Relaxed surfaces of SnHf3O8 (P1)

Miller indices refer to the conventional cell with roughly a = 5.1 Å, b = 5.2 Å, c = 5.3 Å, alpha = 90.0°, beta = 99.0°, gamma = 90.0°. A slab's termination, or an adsorbate's site, needn't be the most stable one. Unless it was free, the lattice is the bulk crystal's, which may come from another functional.

A (110) slab (18 Hf, 48 O and 6 Sn atoms), relaxed in r2SCAN with the first 24 atoms held:
72
Lattice="4.7834 7.3039 0 -6.0066 7.3039 0 0 0 24.3541" pbc="T T F"
O -1.613 5.986 9.842
O 3.782 5.986 9.842
O -4.261 6.281 9.8
O 1.134 6.281 9.8
O -1.661 3.14 10.028
Sn -5.164 8.141 10.049
Sn 0.231 8.141 10.049
O -2.272 10.444 10.028
Hf -0.034 4.549 10.187
Hf -0.645 11.853 10.187
O 1.025 2.821 10.392
O 0.413 10.125 10.392
O -3.538 8.237 11.355
O 1.857 8.237 11.355
Hf -2.592 6.47 11.582
Hf 2.803 6.47 11.582
O -0.249 0.435 11.7
O -0.861 7.739 11.7
Hf -3.319 10.283 11.747
Hf 2.076 10.283 11.747
O -3.849 4.798 11.892
O 1.546 4.798 11.892
O -1.146 4.625 12.054
O -1.758 11.929 12.054
O -0.539 2.595 6.313
O -4.019 9.854 6.315
O -1.15 9.9 6.313
O 1.376 9.852 6.316
O -1.551 6.974 6.496
O 3.844 6.974 6.495
Sn 0.87 4.201 6.649
O -4.321 6.253 6.569
O 1.075 6.253 6.567
Sn 0.258 11.505 6.649
Hf -5.363 8.144 6.761
Hf 0.032 8.143 6.761
Hf -1.869 2.751 7.931
O -2.912 4.509 7.867
O 2.481 4.509 7.869
Hf -2.481 10.056 7.931
Hf -2.625 6.526 8.1
Hf 2.77 6.526 8.1
O -0.314 4.213 8.21
O -0.926 11.518 8.21
O -3.783 8.31 8.267
O 1.612 8.309 8.268
O -0.453 1.049 8.514
O -1.064 8.354 8.514
O -1.653 2.264 13.324
O -2.264 9.568 13.324
O 1.154 2.683 13.432
O 0.543 9.987 13.431
O -2.249 6.714 13.576
O 3.146 6.714 13.576
Sn 0.157 4.48 13.684
Sn -0.455 11.783 13.684
Hf -0.079 0.923 13.888
O -4.993 6.468 13.921
O 0.402 6.468 13.921
Hf -0.691 8.227 13.888
Hf -3.218 10.054 15.007
Hf 2.178 10.054 15.007
Hf -3.365 6.72 15.145
Hf 2.03 6.72 15.145
O -1.009 3.944 15.195
O -3.616 4.637 15.192
O 1.779 4.637 15.191
O -1.621 11.249 15.195
O -4.533 8.397 15.388
O 0.862 8.397 15.388
O -1.992 8.269 15.549
O 3.403 8.269 15.549

A (110) slab with H2O added as an adsorbate (2 H, 18 Hf, 49 O and 6 Sn atoms), relaxed in r2SCAN with the first 24 atoms held:
75
Lattice="4.7834 7.3039 0 -6.0066 7.3039 0 0 0 24.3541" pbc="T T F"
O -0.539 2.595 6.309
O -4.019 9.854 6.312
O -1.15 9.9 6.309
O 1.376 9.852 6.313
O -1.551 6.974 6.492
O 3.844 6.974 6.492
Sn 0.87 4.201 6.645
O -4.321 6.253 6.565
O 1.075 6.253 6.564
Sn 0.258 11.505 6.646
Hf -5.363 8.144 6.757
Hf 0.032 8.143 6.758
Hf -1.869 2.751 7.927
O -2.912 4.509 7.864
O 2.481 4.509 7.866
Hf -2.481 10.056 7.927
Hf -2.625 6.526 8.097
Hf 2.77 6.526 8.097
O -0.314 4.213 8.207
O -0.926 11.518 8.207
O -3.783 8.31 8.263
O 1.612 8.309 8.264
O -0.453 1.049 8.51
O -1.064 8.354 8.51
O 3.795 6.035 9.823
O -1.581 6.053 9.809
O -4.259 6.247 9.813
O 1.128 6.247 9.812
O -1.708 3.137 9.967
O -2.327 10.444 9.977
Sn -5.195 8.083 10.107
Sn 0.184 8.076 10.117
Hf -0.056 4.54 10.234
Hf -0.686 11.849 10.229
O 0.979 2.786 10.371
O 0.349 10.093 10.373
O -3.546 8.229 11.336
O 1.833 8.227 11.324
Hf -2.61 6.454 11.52
Hf 2.765 6.456 11.547
Hf 2.03 10.295 11.642
O -0.277 0.379 11.747
Hf -3.36 10.29 11.671
O -0.879 7.693 11.784
O -3.896 4.786 11.92
O 1.501 4.774 11.91
O -1.189 4.612 12.038
O -1.799 11.9 12.064
O -1.731 2.275 13.236
O -2.308 9.626 13.328
O 1.055 2.587 13.356
O 0.443 9.95 13.418
O -2.391 6.709 13.536
O 3.023 6.71 13.564
Sn 0.099 4.443 13.697
Sn -0.49 11.74 13.666
Hf -0.2 0.889 13.86
Hf -0.749 8.172 13.944
O -5.136 6.405 13.985
O 0.254 6.404 14.062
Hf -3.419 9.941 14.934
Hf 2.111 10.017 14.948
O 1.736 4.504 15.006
Hf -3.448 6.667 15.131
O -1.112 3.946 15.173
O -3.729 4.602 15.182
Hf 2.005 6.699 15.252
O -1.685 11.223 15.285
O -4.639 8.349 15.374
O 0.795 8.397 15.412
O -2.101 8.237 15.537
O 3.332 8.377 15.484
H -1.928 11.988 15.869
O 3.153 5.912 16.755
H 3.678 6.58 17.205

A (110) slab with H2O added as an adsorbate (2 H, 18 Hf, 49 O and 6 Sn atoms), relaxed in r2SCAN with the first 24 atoms held:
75
Lattice="4.7834 7.3039 0 -6.0066 7.3039 0 0 0 24.3541" pbc="T T F"
O -1.992 8.269 6.309
O 3.403 8.269 6.309
O -4.533 8.397 6.47
O 0.862 8.397 6.47
O -1.009 3.944 6.663
O -3.616 4.637 6.666
O 1.779 4.637 6.666
Hf -3.365 6.72 6.712
Hf 2.03 6.72 6.712
O -1.621 11.249 6.663
Hf -3.218 10.054 6.851
Hf 2.178 10.054 6.851
O -4.993 6.468 7.937
O 0.402 6.468 7.936
Hf -0.079 0.923 7.97
Hf -0.691 8.227 7.97
Sn 0.157 4.48 8.174
Sn -0.455 11.783 8.174
O -2.249 6.714 8.282
O 3.146 6.714 8.282
O 1.154 2.683 8.426
O 0.543 9.987 8.427
O -1.653 2.264 8.534
O -2.264 9.568 8.534
O -1.13 4.622 9.801
O -1.754 11.902 9.79
O -3.833 4.806 9.944
O 1.569 4.791 9.941
O -0.218 0.409 10.081
O -0.832 7.726 10.092
Hf -3.29 10.295 10.173
Hf 2.105 10.299 10.173
Hf -2.538 6.455 10.303
Hf 2.828 6.465 10.316
O -3.491 8.221 10.491
O 1.901 8.245 10.491
O 1.035 2.79 11.441
O 0.405 10.1 11.437
Hf 0.014 4.548 11.625
Hf -0.629 11.861 11.595
Sn -5.13 8.086 11.702
Sn 0.262 8.099 11.725
O -1.643 3.177 11.871
O -2.293 10.459 11.9
O 3.852 6.041 12.017
O -1.534 6.056 12.037
O 1.185 6.28 12.019
O -4.18 6.262 12.081
O -0.367 1.036 13.278
O -0.982 8.309 13.375
O 1.717 8.427 13.505
O -0.158 4.207 13.649
O -3.677 8.337 13.573
O -0.825 11.527 13.584
Hf -2.574 6.583 13.723
Hf 2.869 6.607 13.795
Hf -1.758 2.799 13.946
O -2.776 4.584 14.038
Hf -2.453 10.121 13.987
O 2.593 4.603 14.119
Hf -5.291 8.197 15.043
Hf 0.259 8.283 15.024
O 1.187 6.483 15.148
Sn 0.317 11.585 15.168
Sn 0.927 4.334 15.313
O -4.175 6.299 15.289
O 4.007 6.897 15.342
O -0.541 2.422 15.499
O -1.431 6.994 15.466
O -4.001 9.903 15.505
O 1.457 9.926 15.535
O -1.068 9.982 15.536
H -1.255 6.28 16.111
O -0.187 4.848 16.877
H -0.646 4.037 17.134

A (110) slab (18 Hf, 48 O and 6 Sn atoms), relaxed in r2SCAN with the first 24 atoms held:
72
Lattice="4.7834 7.3039 0 -6.0066 7.3039 0 0 0 24.3541" pbc="T T F"
O -0.539 2.595 6.309
O -4.019 9.854 6.312
O -1.15 9.9 6.309
O 1.376 9.852 6.313
O -1.551 6.974 6.492
O 3.844 6.974 6.492
Sn 0.87 4.201 6.645
O -4.321 6.253 6.565
O 1.075 6.253 6.564
Sn 0.258 11.505 6.646
Hf -5.363 8.144 6.757
Hf 0.032 8.143 6.758
Hf -1.869 2.751 7.927
O -2.912 4.509 7.864
O 2.481 4.509 7.866
Hf -2.481 10.056 7.927
Hf -2.625 6.526 8.097
Hf 2.77 6.526 8.097
O -0.314 4.213 8.207
O -0.926 11.518 8.207
O -3.783 8.31 8.263
O 1.612 8.309 8.264
O -0.453 1.049 8.51
O -1.064 8.354 8.51
O -1.583 6.046 9.813
O 3.812 6.046 9.813
O -4.259 6.244 9.811
O 1.135 6.244 9.811
O -1.713 3.138 9.974
O -2.324 10.441 9.974
Sn -5.206 8.076 10.11
Sn 0.189 8.077 10.11
Hf -0.065 4.536 10.239
Hf -0.677 11.84 10.239
O 0.971 2.785 10.373
O 0.359 10.089 10.373
O -3.561 8.223 11.327
O 1.834 8.224 11.327
Hf -2.628 6.448 11.513
Hf 2.766 6.448 11.513
Hf -3.367 10.29 11.66
Hf 2.027 10.29 11.66
O -0.278 0.395 11.764
O -0.89 7.698 11.764
O -3.895 4.781 11.912
O 1.501 4.781 11.912
O -1.191 4.592 12.058
O -1.803 11.895 12.058
O -1.733 2.256 13.279
O -2.345 9.56 13.279
O 1.07 2.648 13.403
O 0.459 9.952 13.402
O -2.38 6.705 13.531
O 3.015 6.705 13.531
Sn 0.084 4.429 13.718
Sn -0.528 11.732 13.718
Hf -0.17 0.901 13.891
Hf -0.782 8.205 13.892
O -5.131 6.416 13.974
O 0.264 6.416 13.974
Hf -3.305 10.015 14.965
Hf 2.09 10.015 14.965
Hf -3.453 6.689 15.122
Hf 1.942 6.69 15.122
O -1.08 3.875 15.215
O -3.683 4.6 15.169
O 1.712 4.6 15.169
O -1.692 11.178 15.215
O -4.615 8.373 15.371
O 0.78 8.374 15.371
O -2.086 8.236 15.528
O 3.309 8.236 15.528

A (110) slab with NH3 added as an adsorbate (3 H, 18 Hf, 1 N, 48 O and 6 Sn atoms), relaxed in r2SCAN with the first 24 atoms held:
76
Lattice="4.7834 7.3039 0 -6.0066 7.3039 0 0 0 24.3541" pbc="T T F"
O -0.539 2.595 6.309
O -4.019 9.854 6.312
O -1.15 9.9 6.309
O 1.376 9.852 6.313
O -1.551 6.974 6.492
O 3.844 6.974 6.492
Sn 0.87 4.201 6.645
O -4.321 6.253 6.565
O 1.075 6.253 6.564
Sn 0.258 11.505 6.646
Hf -5.363 8.144 6.757
Hf 0.032 8.143 6.758
Hf -1.869 2.751 7.927
O -2.912 4.509 7.864
O 2.481 4.509 7.866
Hf -2.481 10.056 7.927
Hf -2.625 6.526 8.097
Hf 2.77 6.526 8.097
O -0.314 4.213 8.207
O -0.926 11.518 8.207
O -3.783 8.31 8.263
O 1.612 8.309 8.264
O -0.453 1.049 8.51
O -1.064 8.354 8.51
O -1.58 6.049 9.807
O 3.803 6.043 9.823
O -4.261 6.246 9.806
O 1.133 6.245 9.811
O -1.711 3.139 9.971
O -2.324 10.446 9.975
Sn -5.201 8.079 10.107
Sn 0.189 8.075 10.113
Hf -0.061 4.54 10.236
Hf -0.678 11.844 10.244
O 0.973 2.787 10.369
O 0.354 10.088 10.371
O -3.553 8.225 11.323
O 1.835 8.226 11.331
Hf -2.625 6.445 11.508
Hf 2.768 6.454 11.535
Hf 2.024 10.3 11.65
Hf -3.366 10.291 11.658
O -0.274 0.387 11.76
O -0.88 7.69 11.772
O -3.893 4.784 11.903
O 1.501 4.782 11.912
O -1.189 4.605 12.047
O -1.802 11.898 12.072
O -1.727 2.273 13.254
O -2.324 9.579 13.283
O 1.063 2.619 13.372
O 0.451 9.96 13.418
O -2.386 6.706 13.521
O 3.025 6.71 13.561
Sn 0.093 4.436 13.707
Sn -0.554 11.722 13.748
Hf -0.173 0.906 13.87
Hf -0.763 8.188 13.906
O -5.143 6.407 13.994
O 0.259 6.414 14.023
Hf -3.333 9.99 14.937
Hf 2.104 10.024 14.948
O 1.698 4.547 15.088
Hf -3.443 6.676 15.113
O -1.11 3.934 15.196
O -3.716 4.604 15.204
Hf 1.968 6.709 15.186
O -1.714 11.19 15.281
O -4.613 8.367 15.38
O 0.794 8.387 15.401
O -2.079 8.222 15.529
O 3.331 8.333 15.503
H -2.226 12.513 16.529
N 3.184 5.919 17.003
H 3.764 6.646 17.408
H 2.691 5.436 17.743

A (110) slab with NH3 added as an adsorbate (3 H, 18 Hf, 1 N, 48 O and 6 Sn atoms), relaxed in r2SCAN with the first 24 atoms held:
76
Lattice="4.7834 7.3039 0 -6.0066 7.3039 0 0 0 24.3541" pbc="T T F"
O -1.992 8.269 6.309
O 3.403 8.269 6.309
O -4.533 8.397 6.47
O 0.862 8.397 6.47
O -1.009 3.944 6.663
O -3.616 4.637 6.666
O 1.779 4.637 6.666
Hf -3.365 6.72 6.712
Hf 2.03 6.72 6.712
O -1.621 11.249 6.663
Hf -3.218 10.054 6.851
Hf 2.178 10.054 6.851
O -4.993 6.468 7.937
O 0.402 6.468 7.936
Hf -0.079 0.923 7.97
Hf -0.691 8.227 7.97
Sn 0.157 4.48 8.174
Sn -0.455 11.783 8.174
O -2.249 6.714 8.282
O 3.146 6.714 8.282
O 1.154 2.683 8.426
O 0.543 9.987 8.427
O -1.653 2.264 8.534
O -2.264 9.568 8.534
O -1.129 4.621 9.801
O -1.755 11.902 9.791
O -3.833 4.805 9.939
O 1.569 4.792 9.944
O -0.218 0.405 10.084
O -0.833 7.726 10.091
Hf -3.291 10.295 10.173
Hf 2.105 10.3 10.171
Hf -2.54 6.454 10.3
Hf 2.829 6.465 10.32
O -3.492 8.22 10.486
O 1.902 8.246 10.487
O 1.033 2.789 11.442
O 0.404 10.103 11.437
Hf 0.018 4.551 11.626
Hf -0.633 11.862 11.595
Sn -5.126 8.084 11.703
Sn 0.264 8.101 11.719
O -1.641 3.179 11.872
O -2.299 10.46 11.904
O 3.841 6.032 12.026
O -1.533 6.055 12.033
O 1.185 6.281 12.022
O -4.182 6.255 12.074
O -0.365 1.031 13.279
O -0.984 8.314 13.366
O -3.677 8.326 13.547
O 1.722 8.431 13.487
O -0.832 11.529 13.586
O -0.154 4.223 13.655
Hf -2.566 6.58 13.716
Hf 2.857 6.596 13.814
Hf -1.75 2.796 13.937
O -2.775 4.579 14.026
Hf -2.444 10.112 13.989
O 2.581 4.587 14.161
Hf -5.273 8.182 15.031
Hf 0.268 8.284 15.008
O 1.197 6.513 15.164
Sn 0.327 11.577 15.161
Sn 0.915 4.258 15.34
O -4.174 6.293 15.283
O 4.002 6.914 15.356
O -0.496 2.457 15.488
O -1.43 6.998 15.461
O -3.962 9.84 15.514
O 1.476 9.919 15.528
O -1.053 9.99 15.545
H -1.232 6.272 16.096
N -0.133 4.884 16.981
H -0.482 4.077 17.486
H 0.443 5.437 17.608

A (110) slab (18 Hf, 48 O and 6 Sn atoms), relaxed in r2SCAN with the first 24 atoms held:
72
Lattice="4.7834 7.3039 0 -6.0066 7.3039 0 0 0 24.3541" pbc="T T F"
O -1.992 8.269 6.309
O 3.403 8.269 6.309
O -4.533 8.397 6.47
O 0.862 8.397 6.47
O -1.009 3.944 6.663
O -3.616 4.637 6.666
O 1.779 4.637 6.666
Hf -3.365 6.72 6.712
Hf 2.03 6.72 6.712
O -1.621 11.249 6.663
Hf -3.218 10.054 6.851
Hf 2.178 10.054 6.851
O -4.993 6.468 7.937
O 0.402 6.468 7.936
Hf -0.079 0.923 7.97
Hf -0.691 8.227 7.97
Sn 0.157 4.48 8.174
Sn -0.455 11.783 8.174
O -2.249 6.714 8.282
O 3.146 6.714 8.282
O 1.154 2.683 8.426
O 0.543 9.987 8.427
O -1.653 2.264 8.534
O -2.264 9.568 8.534
O -1.141 4.614 9.797
O -1.752 11.918 9.797
O -3.828 4.799 9.93
O 1.567 4.799 9.93
O -0.215 0.415 10.086
O -0.827 7.719 10.086
Hf -3.293 10.296 10.168
Hf 2.102 10.296 10.168
Hf -2.547 6.462 10.321
Hf 2.848 6.462 10.322
O -3.485 8.235 10.492
O 1.91 8.235 10.492
O 1.026 2.792 11.429
O 0.415 10.097 11.429
Hf 0.005 4.559 11.587
Hf -0.606 11.863 11.587
Sn -5.122 8.085 11.712
Sn 0.273 8.085 11.712
O -1.671 3.163 11.886
O -2.282 10.467 11.886
O -1.518 6.077 12.047
O 3.877 6.077 12.047
O -4.187 6.26 12.026
O 1.208 6.26 12.026
O -0.336 1.075 13.322
O -0.947 8.379 13.322
O -0.18 4.203 13.582
O -3.675 8.328 13.568
O 1.72 8.327 13.567
O -0.791 11.507 13.582
Hf -2.52 6.587 13.806
Hf 2.875 6.587 13.806
Hf -1.774 2.772 13.949
Hf -2.385 10.076 13.949
O -2.755 4.566 14.062
O 2.64 4.566 14.062
Hf -5.244 8.194 15.066
Hf 0.151 8.194 15.066
Sn 0.962 4.237 15.172
Sn 0.351 11.541 15.172
O -4.246 6.295 15.261
O 1.148 6.295 15.261
O -1.465 7.066 15.393
O 3.93 7.066 15.393
O -0.431 2.657 15.547
O -3.927 9.874 15.521
O 1.468 9.874 15.52
O -1.043 9.961 15.547
